Relaxed surfaces of TlTeS (P1)

Miller indices refer to the conventional cell with roughly a = 4.5 Å, b = 6.9 Å, c = 6.7 Å, alpha = 112.0°, beta = 95.7°, gamma = 107.0°. A slab's termination, or an adsorbate's site, needn't be the most stable one. Unless it was free, the lattice is the bulk crystal's, which may come from another functional.

A (001) slab (12 S, 12 Te and 12 Tl atoms), relaxed in r2SCAN with the first 18 atoms held:
36
Lattice="7.0024 0 0 -2.6012 8.8008 0 0 0 33.0289" pbc="T T F"
Tl -0.703 2.939 13.41
Tl -2.003 7.339 13.41
S 5.227 0.234 14.538
S 3.926 4.634 14.538
Tl 2.469 1.543 14.696
Tl 1.168 5.944 14.696
Te 5.785 0.055 16.851
Te 0.131 3.497 16.909
Te 4.484 4.455 16.851
Te -1.169 7.898 16.909
S 3.201 2.497 17.363
S 1.901 6.897 17.363
Tl 3.101 0.093 19.619
Tl 1.801 4.494 19.619
S 0.728 1.789 20.748
S -0.573 6.189 20.748
Tl 4.972 3.099 20.906
Tl 3.672 7.499 20.906
Tl 3.806 1.398 7.487
S 1.455 3.094 8.311
S 0.151 7.588 8.388
Tl -1.294 4.553 8.455
Tl 4.351 8.74 8.568
Te 4.623 1.997 10.617
Te 1.953 2.936 10.601
Te 3.343 6.353 10.687
Te 0.723 7.329 10.68
S -0.569 5.351 11.127
S 0.71 0.959 11.162
Te 3.95 0.623 23.021
Te 1.347 1.693 23.038
Te 2.691 5.091 23.098
Te 0.037 5.952 23.056
S 5.762 3.973 23.548
S 4.453 8.593 23.702
Tl 5.578 1.669 25.513

A (001) slab (6 S, 6 Te and 6 Tl atoms), relaxed in r2SCAN with the first 6 atoms held:
18
Lattice="4.5886 0 0 1.9847 6.7152 0 0 0 30.7724" pbc="T T F"
Tl 1.571 0.159 13.41
S 5.846 5.079 14.538
Tl 3.808 2.805 14.696
Te 1.272 1.117 16.909
Te 6.176 5.563 16.851
S 3.101 3.778 17.363
Tl 4.297 3.931 7.327
S 1.936 2.237 8.241
Tl 6.543 6.645 8.446
Te 4.083 4.994 10.447
Te 2.373 2.74 10.612
S 3.955 1.011 11.011
Tl 5.396 3.073 19.82
S 3.065 1.291 20.73
Tl 3.171 5.652 20.941
Te 3.375 1.734 23.052
Te 5.289 4.376 23.16
S 2.154 6.532 23.572

A (001) slab (6 S, 6 Te and 6 Tl atoms), relaxed in r2SCAN with the first 6 atoms held:
18
Lattice="4.5886 0 0 1.9847 6.7152 0 0 0 30.7724" pbc="T T F"
Tl 1.571 0.159 13.41
S 5.846 5.079 14.538
Tl 3.808 2.805 14.696
Te 1.272 1.117 16.909
Te 6.176 5.563 16.851
S 3.101 3.778 17.363
Tl 4.346 3.932 7.355
S 1.962 2.2 8.226
Tl 1.982 6.646 8.387
Te 4.067 4.938 10.495
Te 2.409 2.676 10.631
S 3.948 0.901 10.979
Tl 5.387 3.068 19.824
S 3.059 1.288 20.718
Tl 3.154 5.643 20.939
Te 3.371 1.732 23.039
Te 5.271 4.382 23.158
S 2.135 6.524 23.563

A (-111) slab (10 S, 10 Te and 10 Tl atoms), relaxed in r2SCAN with the first 13 atoms held:
30
Lattice="7.2024 0 0 1.2732 7.7139 0 0 0 30.3186" pbc="T T F"
S 1.583 3.602 11.628
Te 8.215 7.711 12.523
Tl 4.626 2.551 12.787
Te 4.183 6.63 14.088
S 6.395 5.763 14.401
Tl 0.741 2.854 14.545
S 3.242 1.064 15.072
Te 2.671 5.173 15.967
Tl 6.285 0.013 16.231
Te 5.842 4.092 17.532
S 0.852 3.225 17.845
Tl 2.399 0.316 17.989
S 6.174 6.24 18.516
Te 6.982 4.08 7.327
S 1.929 3.169 7.578
Tl 3.564 0.246 7.795
S 7.265 6.186 8.388
Te 5.347 2.614 9.106
Tl 2.941 5.154 9.441
Te 1.194 1.482 10.606
S 3.423 0.602 10.833
Tl 6.244 5.414 11.127
Te 4.311 2.633 19.408
Tl 1.967 5.198 19.767
Te 0.332 1.577 20.899
S 2.546 0.703 21.226
Tl 5.385 5.658 21.392
S 7.793 3.676 21.931
Te 6.162 0.097 22.761
Tl 4.043 2.637 22.795

A (10-1) slab (8 S, 8 Te and 8 Tl atoms), relaxed in r2SCAN with the first 12 atoms held:
24
Lattice="7.0024 0 0 -3.1983 6.8304 0 0 0 31.1343" pbc="T T F"
Tl 2.538 4.887 11.933
Te -0.778 2.309 12.389
Te 3.575 1.857 13.236
S -0.22 4.486 13.19
S 0.505 1.028 13.956
Tl 4.409 4.805 15.201
Tl 1.237 3.054 15.933
Te 4.924 0.476 16.389
Te 2.275 0.024 17.236
S 5.482 2.653 17.19
S 3.009 6.025 17.956
Tl 3.108 2.973 19.201
Tl 3.443 1.598 7.467
Te 0.593 4.362 8.38
Te 4.963 3.858 9.129
S 1.159 6.421 9.412
S 1.908 2.87 9.7
Tl -1.357 6.659 11.213
Tl -0.023 1.226 19.95
Te 0.419 5.428 20.422
S 4.172 0.792 21.165
Te -2.226 5.001 21.228
S 1.648 4.137 21.997
Tl 2.677 6.472 23.369

A (010) slab (6 S, 6 Te and 6 Tl atoms), relaxed in r2SCAN with the first 8 atoms held:
18
Lattice="4.5886 0 0 -0.7819 6.8289 0 0 0 31.0731" pbc="T T F"
S 3.883 2.919 11.661
Tl 1.571 4.648 13.306
Te 2.054 1.399 13.891
S 3.861 4.927 15.408
Te 0.384 0.403 15.931
Tl 1.824 4.125 17.542
S 1.899 0.125 17.767
Tl 4.175 1.853 19.412
Tl 4.374 0.812 7.281
Te 4.003 4.204 7.858
S 2.052 0.941 9.272
Te 2.362 3.257 9.838
Tl 0.027 0.098 11.508
Te 3.769 5.366 20.134
S 1.851 2.007 21.476
Te 2.193 4.286 22.214
Tl 4.208 1.067 23.343
S 3.72 3.917 23.936
